Relaxed point defects in GaTi3O12Tl9 (P1)

Each is one defect in a periodic cell, named by the atoms that it adds and removes. Nearby atoms may have rearranged, and its site needn't be the most stable one. Unless it was free, the lattice is the bulk crystal's, which may come from another functional.

Ga in place of one O atom (Ga5O47Ti12Tl36, charge -3), relaxed in r2SCAN:
100
Lattice="0.0466 7.6633 -9.9475 -0.0464 7.6647 9.9486 12.814 0.0003 0.0069" pbc="T T T"
Ga 1.052 7.672 -9.575
O 2.172 7.737 -8.065
Tl 4.739 7.606 -7.407
Tl 10.878 7.709 -7.194
O 8.464 7.7 -6.942
Tl 1.481 5.872 -6.566
Tl 1.577 9.603 -6.568
O 4.1 9.6 -6.074
O 4.021 5.66 -5.901
O 7.259 5.722 -5.278
Ti 7.745 7.642 -5.271
O 7.238 9.567 -5.203
O 5.812 7.595 -4.764
Ga 5.343 9.546 -4.699
Ti 5.291 5.727 -4.644
O 5.818 11.52 -4.574
O 5.866 3.856 -4.497
O 9.106 3.83 -4.102
O 9.014 7.627 -3.988
O 8.998 11.493 -3.978
Tl 11.597 3.832 -3.337
Tl 11.541 7.713 -3.336
Tl 2.272 9.103 -3.33
Tl 11.884 11.495 -3.197
O 4.517 5.805 -2.98
O 4.745 9.405 -2.951
Tl 2.022 5.819 -2.945
Tl 8.467 1.977 -2.396
Tl 8.475 5.689 -2.39
Tl 8.485 9.623 -2.367
Tl 8.479 13.357 -2.346
O 10.817 1.884 -1.901
O 10.816 5.788 -1.893
Tl 5.547 11.453 -1.857
Tl 5.505 3.792 -1.812
O 10.846 9.601 -1.823
Ga 2.069 11.497 -1.763
O 10.833 13.391 -1.814
Tl 5.756 7.675 -1.725
O 2.188 3.817 -1.097
O 2.159 7.58 -1.098
O 11.924 3.833 -0.266
Tl 3.536 9.537 -0.265
Tl 3.575 13.486 -0.304
Ti 11.482 1.932 -0.185
Ti 11.489 5.736 -0.179
O 11.955 7.652 -0.133
Ti 11.462 9.562 -0.098
Ti 11.452 13.432 -0.091
O 11.816 11.498 0.031
Tl 3.585 1.713 0.092
Tl 3.616 5.917 0.103
Ti 1.082 3.826 0.298
Ga 1.015 7.662 0.378
O 0.537 1.967 0.489
O 0.549 5.696 0.472
O 0.497 9.587 0.632
Ti 0.928 11.498 0.552
O 0.49 13.413 0.636
O 10.233 1.953 1.107
O 10.255 5.715 1.126
O 10.179 9.501 1.156
O 10.178 13.489 1.17
Tl 7.77 1.932 1.478
Tl 7.771 5.73 1.49
Tl 7.714 9.555 1.467
Tl 7.696 13.422 1.478
O 2.22 3.839 1.751
O 2.118 7.58 1.895
O 2.1 11.508 1.966
Tl 4.539 11.481 2.386
Tl 4.712 3.799 2.53
Tl 4.689 7.788 2.502
Tl 10.84 3.824 2.799
Tl 10.841 7.637 2.757
Tl 10.777 11.492 2.771
O 8.421 3.805 3.027
O 8.422 7.663 3.01
O 8.345 11.467 2.957
Tl 1.426 5.725 3.321
Tl 1.539 9.465 3.448
O 4.042 9.658 3.874
O 3.965 5.696 4.026
Ti 7.689 3.824 4.71
O 7.22 5.746 4.699
Ti 7.691 7.675 4.677
O 7.174 9.594 4.72
Ti 7.703 11.487 4.669
O 5.754 7.659 5.158
Ti 5.266 5.768 5.257
Ga 5.258 9.595 5.272
O 8.947 7.692 5.972
Tl 2.074 6.244 6.637
Tl 11.473 7.619 6.607
O 4.595 5.926 6.938
Tl 2.083 9.559 6.944
O 4.539 9.514 7.001
Tl 5.708 7.698 8.185
O 2.093 7.783 8.836
O 11.896 7.68 9.814

Ga in place of one O atom (Ga5O47Ti12Tl36, charge +2, atomic moments summing to 0.5 μB), loosely relaxed in r2SCAN:
100
Lattice="0.0466 7.6633 -9.9475 -0.0464 7.6647 9.9486 12.814 0.0003 0.0069" pbc="T T T"
O 2.163 7.487 -8.42
Tl 4.959 7.624 -7.51
Tl 11.031 7.686 -6.994
Tl 1.697 9.498 -6.767
Tl 1.519 5.851 -6.7
O 8.555 7.671 -6.654
O 4.134 9.511 -6.387
O 3.969 5.78 -6.071
Ti 7.705 7.677 -5.062
O 7.185 5.772 -5.027
O 7.209 9.588 -5.037
Ga 5.235 9.639 -4.895
O 5.662 3.869 -4.774
Ti 5.179 5.772 -4.725
O 5.675 7.69 -4.701
O 8.947 11.493 -3.837
O 8.805 3.832 -3.656
O 8.87 7.704 -3.674
O 4.364 9.863 -3.252
Tl 11.353 11.495 -3.331
Tl 11.298 3.836 -3.23
Tl 11.333 7.668 -3.21
O 4.361 5.767 -3.111
Tl 1.758 9.366 -3.082
Tl 1.889 5.716 -3.01
Tl 8.281 9.645 -2.267
Ga 4.045 11.451 -2.277
Tl 8.29 13.351 -2.261
Tl 8.284 1.895 -2.086
Tl 8.276 5.781 -2.077
Tl 5.329 7.84 -2.072
Tl 5.364 3.798 -1.933
O 10.68 1.885 -1.691
O 10.673 5.781 -1.682
O 10.627 9.692 -1.664
O 10.621 13.298 -1.655
O 2.392 7.673 -1.398
O 2.368 3.818 -1.279
Tl 6.388 11.516 -0.47
O 0.721 9.705 -0.421
O 0.716 13.281 -0.429
Ti 11.523 1.91 -0.09
Ti 11.524 5.753 -0.089
Ti 11.457 9.578 -0.086
Ti 11.459 13.411 -0.082
Tl 3.602 1.798 0.005
O 0.708 1.922 0.011
O 11.932 3.831 -0.022
O 0.71 5.738 -0.024
Tl 3.658 5.851 0.012
Ga 1.096 7.681 -0.031
O 12.008 7.719 -0.036
Ga 1.093 15.305 -0.019
O 12.006 15.272 -0.04
Ti 1.133 3.829 0.074
Tl 3.575 9.429 0.109
Ti 0.98 11.491 0.101
Tl 3.606 13.55 0.104
O 11.921 11.493 0.372
O 10.407 1.871 1.324
O 10.43 5.791 1.342
O 10.33 9.487 1.321
O 10.353 13.502 1.34
O 2.118 7.827 1.521
Tl 7.952 1.866 1.62
O 2.102 3.845 1.595
Tl 7.959 5.794 1.63
O 1.962 11.495 1.564
Tl 7.939 9.559 1.75
Tl 7.948 13.442 1.751
Tl 4.878 3.788 2.298
Tl 4.929 7.739 2.45
Tl 4.742 11.476 2.558
Tl 10.994 3.824 2.889
Tl 10.987 7.661 2.951
Tl 10.941 11.487 2.95
O 8.508 3.81 3.14
Tl 1.561 5.844 3.106
O 8.511 7.696 3.294
Tl 1.574 9.482 3.303
O 8.46 11.49 3.287
O 4.03 5.823 3.697
O 4.025 9.55 3.747
Ti 7.699 3.826 4.736
O 5.676 3.855 4.774
O 7.2 5.741 4.859
Ti 7.661 7.665 4.886
O 7.109 9.568 4.937
Ti 7.623 11.503 4.892
Ti 5.182 5.683 5.071
Ga 5.167 9.568 5.214
O 5.641 7.587 5.27
O 8.825 7.632 6.272
O 4.3 5.406 6.677
Tl 11.293 7.664 6.739
Tl 1.667 5.96 6.91
Tl 1.951 9.609 6.88
O 4.379 9.562 6.891
Tl 5.304 7.59 7.889
O 2.334 7.672 8.557

Ga in place of one O atom (Ga5O47Ti12Tl36, charge +4, atomic moments summing to 0.6 μB), relaxed in r2SCAN:
100
Lattice="0.0466 7.6633 -9.9475 -0.0464 7.6647 9.9486 12.814 0.0003 0.0069" pbc="T T T"
O 2.328 7.653 -8.562
Tl 4.949 7.647 -7.386
Tl 11.092 7.65 -7.181
Tl 1.55 5.849 -6.76
O 8.609 7.597 -6.719
Tl 1.7 9.492 -6.703
O 4.202 9.609 -6.265
O 3.998 5.723 -6.065
O 7.187 5.668 -5.157
Ti 7.757 7.539 -5.13
O 7.239 9.494 -5.123
Ti 7.729 11.277 -5.136
Ga 5.262 9.513 -4.772
Ti 5.175 5.736 -4.714
O 5.74 7.602 -4.748
O 5.845 11.627 -4.746
O 5.673 3.837 -4.578
O 8.851 3.715 -3.774
O 8.841 11.607 -3.778
O 8.855 7.568 -3.717
Tl 11.357 3.857 -3.387
Tl 11.365 11.459 -3.373
Tl 11.391 7.63 -3.345
O 4.361 5.786 -3.099
Tl 2.079 9.489 -3.079
O 4.552 9.641 -3.09
Tl 1.894 5.885 -3.012
Tl 8.421 13.494 -2.288
Tl 8.423 1.871 -2.205
Tl 8.358 5.664 -2.112
Tl 8.392 9.561 -2.119
Tl 5.513 7.703 -1.982
Tl 5.297 3.775 -1.893
O 10.741 1.917 -1.826
O 10.724 5.702 -1.794
O 10.739 9.572 -1.839
Tl 5.388 11.472 -1.828
O 10.717 13.44 -1.845
O 2.374 3.911 -1.329
O 2.364 7.708 -1.305
O 2.376 11.353 -1.303
O 0.759 1.921 -0.22
Ti 11.536 1.911 -0.202
Ti 11.546 5.735 -0.177
O 12.011 7.661 -0.171
Ti 11.539 9.587 -0.202
O 11.994 11.502 -0.194
O 0.767 13.395 -0.25
Ti 11.537 13.408 -0.229
O 11.989 3.814 -0.078
Ti 1.159 3.827 0.037
Tl 3.632 5.889 0.007
Ti 1.152 11.476 0.045
O 0.731 5.717 0.106
Ga 1.095 7.668 0.093
Tl 3.605 9.415 0.052
O 0.706 9.607 0.19
Tl 3.58 1.882 0.252
Tl 3.601 13.401 0.264
O 10.383 1.91 1.198
O 10.407 5.76 1.218
O 10.367 9.599 1.157
O 10.433 13.373 1.201
Tl 7.979 5.815 1.498
Tl 7.955 9.605 1.485
O 2.159 3.688 1.553
O 2.244 7.654 1.592
O 2.144 11.65 1.571
Tl 8.025 1.907 1.676
Tl 8.041 13.329 1.678
Tl 4.906 3.848 2.376
Tl 4.941 7.635 2.412
Tl 4.839 11.419 2.432
Tl 11.098 7.696 2.738
Tl 10.977 3.86 2.786
Tl 10.985 11.451 2.804
Tl 1.478 5.793 3.079
O 8.661 7.746 3.087
O 8.408 3.98 3.23
Tl 1.607 9.498 3.173
O 8.477 11.366 3.243
O 4.096 9.467 3.697
O 3.92 5.756 3.815
Ti 7.902 7.87 4.692
O 6.506 6.653 4.834
Ti 7.633 11.464 4.825
O 6.98 9.491 4.851
Ti 5.028 5.649 5.184
Ga 5.1 9.715 5.177
O 9.057 7.696 6.057
Tl 11.477 7.682 6.601
O 4.198 6.057 6.771
O 4.346 9.202 6.762
Tl 1.675 9.834 6.9
Tl 1.575 5.499 6.97
Ga 4.028 7.656 7.706
O 2.267 7.695 8.309
Tl 6.404 7.604 9.44
Ga 1.077 7.66 9.864
O 11.969 7.659 9.861

Ga in place of one O atom (Ga5O47Ti12Tl36, charge -2, atomic moments summing to 0.5 μB), relaxed in r2SCAN:
100
Lattice="0.0466 7.6633 -9.9475 -0.0464 7.6647 9.9486 12.814 0.0003 0.0069" pbc="T T T"
Ga 1.057 7.69 -9.6
O 2.174 7.741 -8.084
Tl 4.726 7.617 -7.391
Tl 10.883 7.72 -7.197
O 8.463 7.686 -6.942
Tl 1.569 9.611 -6.583
Tl 1.475 5.9 -6.54
O 4.101 9.587 -6.064
O 4.01 5.675 -5.893
O 7.274 5.714 -5.252
Ti 7.756 7.637 -5.269
O 7.252 9.57 -5.199
O 5.82 7.596 -4.788
Ga 5.359 9.544 -4.701
Ti 5.298 5.728 -4.648
O 5.817 11.512 -4.572
O 5.848 3.851 -4.525
O 9.085 3.799 -4.07
O 9.023 7.632 -3.982
O 9.009 11.507 -3.971
Tl 11.583 3.837 -3.353
Tl 11.534 7.719 -3.354
Tl 2.32 9.102 -3.333
Tl 11.756 11.505 -3.274
O 4.542 5.814 -2.978
O 4.757 9.391 -2.954
Tl 2.048 5.795 -2.936
Tl 8.458 1.956 -2.396
Tl 8.479 5.689 -2.391
Tl 8.472 9.616 -2.368
Tl 8.462 13.364 -2.339
O 10.798 1.896 -1.909
O 10.819 5.806 -1.901
Tl 5.532 11.435 -1.86
Tl 5.509 3.803 -1.806
O 10.833 9.619 -1.821
Ga 2.02 11.49 -1.772
O 10.811 13.376 -1.813
Tl 5.77 7.665 -1.725
O 2.233 3.807 -1.115
O 2.22 7.602 -1.122
O 11.94 3.84 -0.285
Ti 11.482 1.941 -0.203
Ti 11.498 5.745 -0.195
Tl 3.569 9.521 -0.216
Tl 3.527 13.458 -0.198
O 11.973 7.66 -0.125
Ti 11.469 9.569 -0.112
Ti 11.449 13.441 -0.101
Tl 3.58 1.763 0.119
Tl 3.64 5.924 0.127
O 11.801 11.508 0.076
Ti 1.096 3.832 0.265
Ga 1.04 7.666 0.328
O 0.553 1.973 0.447
O 0.582 5.702 0.414
O 0.556 9.609 0.507
Ti 0.905 11.517 0.591
O 0.512 13.424 0.597
O 10.242 1.962 1.095
O 10.265 5.717 1.109
O 10.206 9.488 1.165
O 10.187 13.516 1.169
Tl 7.778 1.931 1.482
Tl 7.78 5.734 1.493
Tl 7.739 9.545 1.469
Tl 7.715 13.412 1.481
O 2.209 3.833 1.737
O 2.128 7.595 1.859
O 2.065 11.516 2.008
Tl 4.536 11.47 2.441
Tl 4.718 3.803 2.55
Tl 4.711 7.774 2.528
Tl 10.845 3.832 2.777
Tl 10.842 7.629 2.759
Tl 10.784 11.491 2.773
O 8.428 3.81 3.035
O 8.418 7.66 3.029
O 8.352 11.456 2.974
Tl 1.412 5.736 3.278
Tl 1.546 9.439 3.464
O 4.032 9.621 3.892
O 3.966 5.714 4.035
Ti 7.697 3.827 4.713
O 7.197 5.742 4.694
Ti 7.685 7.663 4.695
O 7.157 9.576 4.731
Ti 7.699 11.472 4.679
Ti 5.251 5.752 5.279
O 5.761 7.646 5.279
Ga 5.248 9.589 5.29
O 8.943 7.67 5.987
Tl 2.053 6.244 6.607
Tl 11.461 7.626 6.609
O 4.521 5.861 6.948
O 4.504 9.545 7.008
Tl 2.056 9.572 6.975
Tl 5.623 7.706 8.128
O 2.144 7.758 8.842
O 11.904 7.688 9.787

Ga in place of one Ti atom (Ga5O48Ti11Tl36, charge -1), loosely relaxed in r2SCAN:
100
Lattice="0.0466 7.6633 -9.9475 -0.0464 7.6647 9.9486 12.814 0.0003 0.0069" pbc="T T T"
Ga 1.078 7.653 -9.728
O 2.226 7.649 -8.213
Tl 10.938 7.628 -7.291
Tl 4.812 7.686 -7.34
O 8.476 7.697 -6.862
Tl 1.469 5.801 -6.708
Tl 1.587 9.53 -6.632
O 4.078 9.569 -6.068
O 3.993 5.756 -5.933
O 7.185 5.748 -5.238
Ti 7.71 7.663 -5.219
O 7.161 9.581 -5.188
O 5.76 3.862 -4.577
Ti 5.231 5.74 -4.639
O 5.765 7.631 -4.561
Ga 5.266 9.587 -4.644
O 5.765 11.529 -4.566
O 8.953 3.84 -3.926
O 8.949 7.656 -3.914
O 8.953 11.506 -3.928
Tl 11.486 3.828 -3.434
Tl 11.481 7.677 -3.439
Tl 11.533 11.532 -3.348
O 4.408 5.747 -2.998
Tl 2.074 9.532 -2.952
Tl 1.963 5.811 -2.869
O 4.499 9.581 -2.942
Tl 8.441 1.921 -2.32
Tl 8.45 5.739 -2.297
Tl 8.443 9.593 -2.316
Tl 8.56 13.407 -2.24
O 10.878 13.421 -1.966
O 10.791 1.938 -1.922
O 10.807 5.767 -1.912
Tl 5.538 7.69 -1.892
O 10.793 9.538 -1.921
Tl 5.474 3.801 -1.824
Tl 5.495 11.49 -1.827
O 2.337 7.681 -1.159
O 2.27 11.458 -1.154
O 2.297 3.824 -1.143
Ti 11.507 1.921 -0.234
O 11.983 3.842 -0.231
Ti 11.526 5.751 -0.228
O 12.017 7.658 -0.191
Ti 11.505 9.589 -0.23
O 11.944 11.457 -0.212
Ga 11.523 13.424 -0.212
Tl 3.574 1.775 0.126
Tl 3.585 9.487 0.12
Tl 3.597 13.51 0.148
Ti 1.119 3.83 0.236
Tl 3.643 5.856 0.155
Ga 1.077 7.667 0.249
Ti 1.082 11.489 0.222
O 0.652 1.957 0.335
O 0.662 5.725 0.315
O 0.646 9.597 0.333
O 0.631 13.383 0.274
O 10.259 1.951 1.061
O 10.295 5.748 1.081
O 10.257 9.553 1.067
O 10.35 13.418 1.227
Tl 7.818 1.909 1.52
Tl 7.819 5.751 1.533
Tl 7.819 9.592 1.519
Tl 7.962 13.416 1.464
O 2.131 11.512 1.744
O 2.163 3.855 1.757
O 2.209 7.65 1.765
Tl 4.72 3.788 2.556
Tl 4.766 7.706 2.607
Tl 4.719 11.47 2.557
Tl 10.857 3.814 2.716
Tl 10.872 7.692 2.702
Tl 10.887 11.542 2.663
O 8.429 3.807 3.077
O 8.436 7.69 3.08
O 8.425 11.469 3.08
Tl 1.452 5.802 3.276
Tl 1.546 9.539 3.326
O 4.032 9.572 3.881
O 3.955 5.758 4.006
Ti 7.661 3.836 4.731
O 7.134 5.748 4.681
Ti 7.666 7.661 4.733
Ti 7.661 11.499 4.723
O 7.116 9.578 4.759
Ti 5.186 5.742 5.307
Ga 5.221 9.585 5.304
O 5.727 7.629 5.396
O 8.903 7.655 6.029
Tl 11.472 7.633 6.591
O 4.357 5.75 6.944
Tl 2.028 9.548 6.999
O 4.453 9.574 7.005
Tl 1.894 5.804 7.087
Tl 5.505 7.671 8.061
O 2.264 7.695 8.772
O 11.933 7.707 9.751

Ga in place of one Tl atom (Ga5O48Ti12Tl35, charge +2), loosely relaxed in r2SCAN:
100
Lattice="0.0466 7.6633 -9.9475 -0.0464 7.6647 9.9486 12.814 0.0003 0.0069" pbc="T T T"
Ga 1.23 7.667 -9.778
O 2.112 7.639 -8.155
Tl 4.607 7.732 -7.332
Tl 10.87 7.688 -7.241
O 8.407 7.626 -6.809
Tl 1.359 5.831 -6.709
Tl 1.483 9.483 -6.54
O 3.965 9.55 -5.966
O 3.909 5.56 -5.75
Ti 7.661 7.615 -5.158
O 7.132 5.673 -5.143
O 7.148 9.547 -5.1
O 5.701 7.587 -4.55
Ga 5.248 9.568 -4.614
O 5.72 11.519 -4.61
Ti 5.208 5.686 -4.513
Tl 2.481 3.43 -4.441
O 5.738 3.772 -4.32
O 8.967 3.757 -3.91
O 8.908 7.587 -3.857
O 8.935 11.519 -3.895
Tl 11.451 3.786 -3.513
Tl 11.412 7.636 -3.461
Tl 11.465 11.498 -3.394
Tl 2.152 9.649 -3.029
O 4.423 5.747 -2.857
O 4.556 9.59 -2.875
Tl 1.946 6.214 -2.815
Tl 8.431 1.894 -2.25
Tl 8.485 9.578 -2.269
Tl 8.471 13.456 -2.28
Tl 8.479 5.652 -2.232
O 10.827 1.924 -1.876
O 10.894 5.609 -1.866
Tl 5.652 7.696 -1.877
O 10.872 9.517 -1.874
O 10.855 13.541 -1.874
Tl 5.627 11.481 -1.826
Ga 2.684 1.838 -1.557
Tl 5.406 3.785 -1.64
O 2.345 11.342 -1.153
O 2.463 7.87 -1.117
O 2.754 3.596 -1.041
O 0.912 1.924 -0.447
Ti 11.559 1.903 -0.239
O 0.899 5.657 -0.212
Ti 11.605 5.684 -0.22
Ti 11.536 9.556 -0.18
O 11.967 11.502 -0.166
Ti 11.563 13.441 -0.215
O 12.067 7.597 -0.103
Tl 3.74 9.584 0.03
O 0.77 13.406 -0.04
O 12.083 0.048 0.058
Ti 1.247 3.819 0.149
O 12.104 3.766 0.107
Tl 3.742 5.967 0.215
Ga 1.132 7.667 0.185
Ti 1.12 11.494 0.179
Tl 3.7 13.391 0.263
O 0.651 9.598 0.398
O 10.275 1.908 1.027
O 10.331 5.713 1.055
O 10.277 9.541 1.086
O 10.329 13.423 1.1
Tl 7.802 5.719 1.546
Tl 7.816 13.401 1.548
Tl 7.8 1.876 1.551
Tl 7.773 9.554 1.555
O 2.073 11.608 1.731
O 1.903 3.795 1.791
O 2.059 7.491 1.8
Tl 4.537 3.719 2.556
Tl 10.813 3.785 2.722
Tl 10.797 7.602 2.707
Tl 4.579 7.782 2.726
Tl 4.731 11.422 2.668
Tl 10.787 11.494 2.729
Tl 1.16 9.416 3.016
O 8.332 3.802 3.103
O 8.383 7.654 3.103
O 8.37 11.466 3.126
Tl 1.393 5.739 3.409
O 3.908 5.775 4.073
O 3.891 9.674 4.09
O 7.031 9.559 4.733
Ti 7.623 3.824 4.768
O 7.1 5.773 4.778
Ti 7.634 7.67 4.76
Ti 7.63 11.447 4.788
Ti 5.165 5.736 5.356
Ga 5.17 9.539 5.441
O 5.675 7.666 5.552
O 8.913 7.699 6.021
Tl 11.415 7.701 6.451
O 4.407 5.686 7.025
Tl 1.962 5.748 7.087
O 4.021 9.568 7.089
Tl 5.397 7.638 8.191
O 2.531 7.725 8.777

Ga in place of one Tl atom (Ga5O48Ti12Tl35, charge +1, atomic moments summing to 0.6 μB), loosely relaxed in r2SCAN:
100
Lattice="0.0466 7.6633 -9.9475 -0.0464 7.6647 9.9486 12.814 0.0003 0.0069" pbc="T T T"
Ga 1.205 7.717 -9.742
O 2.24 7.475 -8.205
Tl 4.72 7.751 -7.387
Tl 10.918 7.633 -7.171
O 8.474 7.63 -6.788
Tl 1.443 5.794 -6.662
Tl 1.54 9.495 -6.715
O 4.023 9.552 -6.038
O 3.986 5.683 -5.887
O 7.174 5.712 -5.14
Ti 7.687 7.634 -5.15
O 7.157 9.559 -5.146
Ti 5.216 5.71 -4.575
Ga 5.255 9.574 -4.644
O 5.731 11.524 -4.617
O 5.73 7.608 -4.544
O 5.76 3.822 -4.437
O 8.975 3.799 -3.864
O 8.936 11.48 -3.868
O 8.913 7.631 -3.83
Tl 11.47 3.771 -3.379
Tl 11.418 7.646 -3.41
Tl 11.459 11.475 -3.381
Tl 2.11 9.593 -3.083
O 4.391 5.718 -2.936
O 4.513 9.589 -2.931
Tl 1.918 6.013 -2.78
Tl 8.448 13.416 -2.262
Tl 8.427 1.909 -2.227
Tl 8.428 5.694 -2.227
Tl 8.429 9.577 -2.236
Ga 2.646 1.818 -2.127
O 10.819 5.674 -1.864
Tl 5.54 7.668 -1.887
O 10.823 13.463 -1.883
O 10.798 1.927 -1.78
O 10.81 9.533 -1.845
Tl 5.508 11.499 -1.845
Tl 5.409 3.841 -1.606
O 2.468 3.42 -1.153
O 2.403 7.836 -1.208
O 2.315 11.328 -1.211
O 0.826 5.661 -0.164
Ti 11.575 5.698 -0.225
Ti 11.518 9.562 -0.168
O 11.974 11.49 -0.169
Ti 11.561 13.43 -0.229
Ti 11.529 1.905 -0.106
O 12.027 7.624 -0.121
O 12.039 3.805 -0.04
Tl 3.678 9.546 0.009
O 0.769 13.401 -0.037
Ga 1.1 7.632 0.117
Ti 1.125 11.497 0.141
Ti 1.218 3.747 0.194
Tl 3.641 5.915 0.313
Tl 3.62 13.471 0.283
O 0.678 1.925 0.43
O 0.653 9.585 0.377
O 10.344 5.729 1.106
O 10.292 9.559 1.136
O 10.35 13.416 1.114
O 10.295 1.896 1.195
Tl 7.818 1.885 1.612
Tl 7.835 5.738 1.561
Tl 7.804 9.569 1.588
Tl 7.842 13.408 1.568
O 2.097 3.986 1.748
O 2.083 7.511 1.721
O 2.1 11.578 1.688
Tl 4.649 3.71 2.522
Tl 4.702 11.426 2.646
Tl 10.826 7.608 2.748
Tl 4.657 7.807 2.724
Tl 10.859 3.839 2.784
Tl 10.837 11.512 2.762
Tl 1.12 9.377 2.894
O 8.401 3.83 3.129
O 8.415 7.663 3.139
O 8.412 11.476 3.148
Tl 1.463 5.746 3.402
O 3.962 5.769 3.993
O 3.917 9.658 4.11
Ti 7.644 3.825 4.778
O 7.144 5.758 4.814
Ti 7.662 7.664 4.796
O 7.108 9.573 4.815
Ti 7.661 11.478 4.808
Ti 5.177 5.748 5.323
O 5.697 7.654 5.432
Ga 5.235 9.568 5.432
Tl 2.171 10.895 5.374
O 8.91 7.687 6.089
Tl 11.445 7.73 6.576
O 4.371 5.748 6.964
Tl 1.907 5.799 7.091
O 4.375 9.539 7.158
Tl 5.462 7.607 8.256
O 2.315 7.887 8.691
O 12.007 7.673 9.859

Ti in place of one O atom (Ga4O47Ti13Tl36, charge +2), loosely relaxed in r2SCAN:
100
Lattice="0.0466 7.6633 -9.9475 -0.0464 7.6647 9.9486 12.814 0.0003 0.0069" pbc="T T T"
Ga 1.09 7.646 -9.814
O 2.288 7.614 -8.338
Tl 4.856 7.678 -7.455
Tl 10.949 7.643 -7.259
Tl 1.529 5.8 -6.758
O 8.538 7.843 -6.679
Tl 1.648 9.478 -6.702
O 4.182 9.596 -6.256
O 4.042 5.733 -6.052
O 7.236 5.759 -5.23
Ti 7.734 7.675 -5.062
Ga 5.264 9.596 -4.77
O 7.251 9.63 -4.81
O 5.781 3.843 -4.668
Ti 5.229 5.731 -4.721
O 5.746 7.649 -4.687
O 8.942 7.554 -3.757
O 8.92 3.91 -3.745
Tl 11.293 11.232 -3.563
Tl 11.428 3.938 -3.477
Tl 11.447 7.561 -3.456
O 4.39 5.737 -3.11
O 4.436 9.707 -3.131
Tl 1.951 9.582 -3.029
Tl 1.905 5.773 -2.947
Tl 8.382 9.49 -2.161
Tl 8.478 1.989 -2.103
Tl 8.42 5.767 -2.074
O 10.635 13.445 -2.105
Tl 5.417 7.75 -1.984
O 10.843 2.094 -1.922
Tl 5.46 3.764 -1.903
O 10.792 9.408 -1.938
Tl 5.313 11.465 -1.913
O 10.813 5.747 -1.819
O 2.284 7.747 -1.292
O 2.283 3.68 -1.19
O 2.237 11.605 -1.24
Tl 8.179 12.467 -0.807
O 11.914 11.533 -0.47
Ti 11.483 13.422 -0.355
Ti 11.509 9.592 -0.272
Ti 11.511 1.933 -0.224
Ti 11.543 5.746 -0.161
Tl 3.629 1.714 -0.003
O 11.938 3.826 -0.044
Tl 3.612 5.848 -0.024
O 11.982 7.673 -0.047
O 0.711 5.707 0.122
Ga 1.069 7.686 0.139
Tl 3.53 9.477 0.09
Ti 1.072 11.541 0.131
Tl 3.621 13.546 0.058
Ti 1.118 3.786 0.197
O 0.627 9.668 0.186
O 0.594 1.885 0.333
O 0.507 13.409 0.357
O 10.267 13.421 0.918
O 10.269 1.817 1.069
O 10.295 9.67 1.056
O 10.332 5.756 1.195
Tl 7.878 5.726 1.489
Tl 7.837 9.671 1.494
Tl 7.835 1.915 1.573
O 2.146 11.517 1.623
O 2.108 3.831 1.719
O 2.171 7.722 1.654
Tl 7.643 13.487 2.049
Tl 4.672 3.854 2.388
Tl 4.757 7.656 2.471
Tl 4.748 11.451 2.453
Tl 10.949 3.802 2.718
Tl 10.94 7.73 2.695
Tl 10.911 11.531 2.663
O 8.392 7.603 3.145
O 8.415 3.817 3.249
Tl 1.356 5.847 3.163
O 8.507 11.422 3.23
Tl 1.585 9.567 3.263
O 4.122 9.541 3.78
O 3.704 5.787 3.995
Ti 7.676 3.812 4.843
Ti 7.755 7.698 4.773
O 5.822 7.449 4.929
Ti 7.705 11.502 4.855
O 5.744 4.027 4.97
O 7.236 9.533 4.989
Ti 4.991 5.763 5.204
Ga 5.288 9.555 5.21
O 7.762 5.701 5.358
O 9.15 7.744 6.095
Ti 9.145 5.991 6.673
Tl 11.846 7.976 6.667
Tl 1.824 5.788 6.949
O 4.298 5.783 6.854
O 4.655 9.359 6.925
Tl 2.199 9.499 6.882
Tl 5.721 7.545 8.123
O 2.221 7.633 8.662
O 11.948 7.661 9.429
